Relaxed crystal structures

Rh3Cu2 (R-3m), relaxed in r2SCAN:
{"group": "R-3m", "cell": {"a": 2.658, "c": 31.908}, "sites": [["Rh", "3a", 0, 0, 0], ["Rh", "6c", 0, 0, 0.2007], ["Cu", "6c", 0, 0, 0.3994]]}

TiRh8 (I4/mmm), relaxed in r2SCAN:
{"group": "I4/mmm", "cell": {"a": 8.095, "c": 3.806}, "sites": [["Ti", "2a", 0, 0, 0], ["Rh", "8h", 0.3356, 0.3356, 0], ["Rh", "8i", 0.3321, 0, 0]]}

TiRh2Cu (P4/mmm), relaxed in r2SCAN:
{"group": "P4/mmm", "cell": {"a": 3.922, "c": 3.492}, "sites": [["Ti", "1a", 0, 0, 0], ["Rh", "2e", 0, 0.5, 0.5], ["Cu", "1c", 0.5, 0.5, 0]]}

TiRh2Cu (P4/mmm), relaxed in r2SCAN:
{"group": "P4/mmm", "cell": {"a": 3.084, "c": 5.708}, "sites": [["Ti", "1a", 0, 0, 0], ["Cu", "1b", 0, 0, 0.5], ["Rh", "2h", 0.5, 0.5, 0.2553]]}

TiCoRh2 (P4/mmm), no spin, relaxed in r2SCAN:
{"group": "P4/mmm", "cell": {"a": 2.724, "c": 7.174}, "sites": [["Ti", "1a", 0, 0, 0], ["Co", "1b", 0, 0, 0.5], ["Rh", "2h", 0.5, 0.5, 0.2644]]}

Rh3Cu5 (R-3m), relaxed in r2SCAN:
{"group": "R-3m", "cell": {"a": 5.234, "c": 12.689}, "sites": [["Rh", "9d", 0.5, 0, 0.5], ["Cu", "3a", 0, 0, 0], ["Cu", "3b", 0, 0, 0.5], ["Cu", "9e", 0.5, 0, 0]]}

Ti3Rh2 (P4/mmm), relaxed in r2SCAN:
{"group": "P4/mmm", "cell": {"a": 3.115, "c": 15.596}, "sites": [["Ti", "1a", 0, 0, 0], ["Ti", "1d", 0.5, 0.5, 0.5], ["Ti", "2g", 0, 0, 0.1946], ["Ti", "2g", 0, 0, 0.3901], ["Rh", "2h", 0.5, 0.5, 0.0968], ["Rh", "2h", 0.5, 0.5, 0.2888]]}
